Relaxed structures from a DFT study of a Si dangling bond (backed by one Ge, one O and one Si) near the interface of SiO2 on Si0.5Ge0.5(001) strained to Si

They can include metastable forms and reference structures, such as a clean host or a free molecule. Learned potentials proposed many of the starting structures, and made any amorphous part.

A reaction's end (Ge44H7O69Si89, charge +1), relaxed in HSE06:
209
Lattice="10.8886 0 0 0 10.8886 0 0.5626 0.159 30.5215" pbc="T T T"
O 2.863 8.174 0.14
O 8.345 2.691 0.264
Si 4.68 3.905 0.482
Si 1.651 7.155 0.577
Si 3.938 9.341 0.61
Si 1.352 1.287 0.713
Si 9.152 9.127 0.747
Si 7.298 1.52 0.758
Si 7.515 7.365 0.758
Si 9.42 3.798 0.85
H 3.292 4.527 1.052
Ge 5.626 8.252 1.925
Si 8.308 5.518 2.009
Ge 0.122 8.267 1.995
Si 2.803 10.882 2.001
Si 2.608 5.585 2.092
Si 8.282 10.818 2.124
Ge 0.075 2.631 2.174
Ge 5.777 2.73 2.16
Ge 4.171 1.377 3.399
Ge 4.25 6.808 3.351
Ge 9.699 6.808 3.45
Si 1.492 9.574 3.448
Si 1.448 4.064 3.474
Si 7.034 4.202 3.508
Si 6.867 9.566 3.489
Ge 9.603 1.272 3.577
Si 2.868 2.779 4.826
Si 2.862 8.196 4.77
Si 8.29 8.211 4.806
Si 8.313 2.776 4.877
Ge 0.125 5.423 4.912
Ge 5.553 5.44 4.876
Ge 0.135 10.82 4.946
Ge 5.523 10.904 4.892
Ge 1.563 6.831 6.242
Ge 6.971 6.844 6.249
Si 4.147 9.521 6.244
Ge 1.531 1.39 6.253
Ge 6.952 1.407 6.266
Si 4.177 4.094 6.267
Si 9.636 4.07 6.301
Si 9.598 9.495 6.286
Si 8.281 5.418 7.649
Si 2.827 10.86 7.647
Ge 0.145 2.751 7.694
Ge 5.572 2.78 7.677
Si 2.858 5.434 7.667
Ge 5.566 8.224 7.657
Ge 11.022 8.182 7.659
Si 8.28 10.876 7.657
Ge 4.168 1.364 9.033
Ge 9.639 6.773 9.049
Ge 9.619 1.354 9.086
Si 1.537 4.092 9.073
Si 6.967 4.104 9.08
Ge 4.194 6.818 9.082
Si 1.497 9.538 9.062
Si 6.941 9.561 9.067
Si 8.288 8.179 10.404
Si 2.875 2.754 10.458
Si 8.289 2.764 10.485
Ge 5.59 5.426 10.491
Ge 11.023 5.392 10.47
Si 2.839 8.22 10.464
Ge 11.012 10.85 10.492
Ge 5.544 10.901 10.462
Si 9.583 9.486 11.826
Ge 1.551 1.364 11.864
Ge 6.901 1.413 11.89
Si 4.207 4.076 11.878
Si 9.649 4.073 11.891
Ge 1.53 6.789 11.859
Ge 6.998 6.824 11.878
Si 4.155 9.581 11.863
Ge 10.944 8.125 13.218
Ge 5.571 8.252 13.202
Si 8.207 10.806 13.178
Ge 11.055 2.733 13.267
Si 2.901 5.418 13.259
Si 8.33 5.421 13.29
Si 2.855 10.894 13.328
Ge 5.545 2.8 13.384
Ge 9.594 1.25 14.502
Si 1.581 4.079 14.648
Ge 4.26 6.853 14.627
Si 1.451 9.45 14.559
Si 7.009 4.153 14.742
Si 6.901 9.543 14.672
Ge 4.159 1.395 14.831
Ge 9.628 6.783 14.762
Si 10.925 10.724 15.861
Si 8.361 2.66 15.956
Si 2.795 8.17 15.964
Ge 11.119 5.386 16.08
Ge 5.81 5.715 16.118
Si 8.248 8.238 16.075
Si 3.004 2.998 16.214
Ge 5.604 10.883 16.18
O 1.069 0.885 16.572
Si 10.067 3.609 17.228
Si 4.222 4.599 17.348
Si 7.307 1.165 17.412
Si 1.823 6.577 17.381
Si 3.969 9.594 17.364
Si 9.425 9.751 17.358
Si 0.791 2.006 17.708
O 2.281 2.659 17.697
Ge 6.941 7.177 17.771
O 3.061 5.635 17.892
O 8.405 10.93 17.894
H 3.054 10.546 18.05
O 5.012 3.967 18.619
H 9.635 4.01 18.577
O 6.802 2.009 18.71
O 1.103 7.207 18.692
O 9.986 8.947 18.672
Si 5.335 8.545 18.891
O 11.203 1.222 19.036
Si 6.315 3.4 19.375
O 7.539 4.47 19.409
Si 10.635 7.664 19.427
O 9.598 6.408 19.455
Si 8.02 6.015 19.641
O 5.931 9.838 19.725
O 4.772 7.513 20.041
Si 10.93 1.236 20.622
O 5.838 3.102 20.873
O 11.055 8.139 20.912
O 9.345 1.171 20.996
O 0.675 2.601 21.17
O 7.758 6.311 21.227
Si 5.652 10.391 21.226
O 0.719 10.777 21.222
O 4.666 0.774 21.295
O 3.262 2.945 21.538
Si 4.587 7.654 21.647
Si 4.724 2.327 21.739
O 7.06 10.861 21.832
O 1.603 4.956 21.901
Si 10.96 9.439 21.865
O 3.064 7.251 21.997
Si 8.61 0.236 22.106
Si 1.784 3.338 22.069
O 4.951 9.182 22.055
O 9.385 9.708 22.138
O 5.549 6.663 22.475
Si 7.043 6.094 22.666
Si 2.345 6.062 22.814
O 7.016 4.538 23.134
O 5.24 2.51 23.264
O 0.832 9.161 23.254
O 8.736 0.943 23.544
O 1.505 2.828 23.574
O 3.479 5.226 23.611
O 1.365 6.688 23.927
O 7.752 6.943 23.85
Si 6.233 3.484 24.089
H 1.961 3.24 24.309
Si 0.703 8.069 24.428
O 10.056 7.771 24.734
Si 8.122 1.204 24.999
O 7.226 2.549 24.954
O 5.36 4.347 25.149
Si 3.953 5.12 25.134
Si 8.635 7.209 25.171
O 7.247 10.801 25.481
O 2.786 4.241 25.849
O 4.103 6.581 25.791
O 1.397 8.622 25.761
O 9.379 1.457 25.985
O 8.81 5.805 25.98
O 7.994 8.329 26.159
O 5.488 8.829 26.242
Si 6.946 9.527 26.437
H 2.87 10.597 26.353
O 0.832 2.67 26.67
Si 4.579 7.654 26.898
Si 2.181 9.429 26.912
Si 10.214 2.232 27.112
Si 2.104 3.547 27.128
Si 9.054 5.188 27.448
O 9.429 3.611 27.471
O 3.282 8.384 27.535
O 3.217 2.591 27.813
O 5.409 4.099 27.861
O 5.421 6.793 28.006
O 1.132 9.94 28.041
O 7.009 10.086 27.971
O 5.492 1.36 28.087
O 1.697 4.702 28.174
O 10.274 6.02 28.151
O 10.381 1.178 28.339
O 7.68 5.38 28.285
Si 4.709 2.733 28.387
Si 6.096 5.421 28.516
Si 6.219 0.194 28.963
Si 11.084 10.786 29.046
Si 0.627 5.513 29.061
O 9.988 9.789 29.717
O 1.442 6.709 29.791
O 5.117 10.237 29.807
H 7.777 7.262 29.856
O 7.233 0.945 29.97
O 4.68 2.924 30.011
O 10.894 4.509 30.149
O 5.828 5.298 30.139
O 1.062 0.416 30.303
H 2.562 2.414 30.343
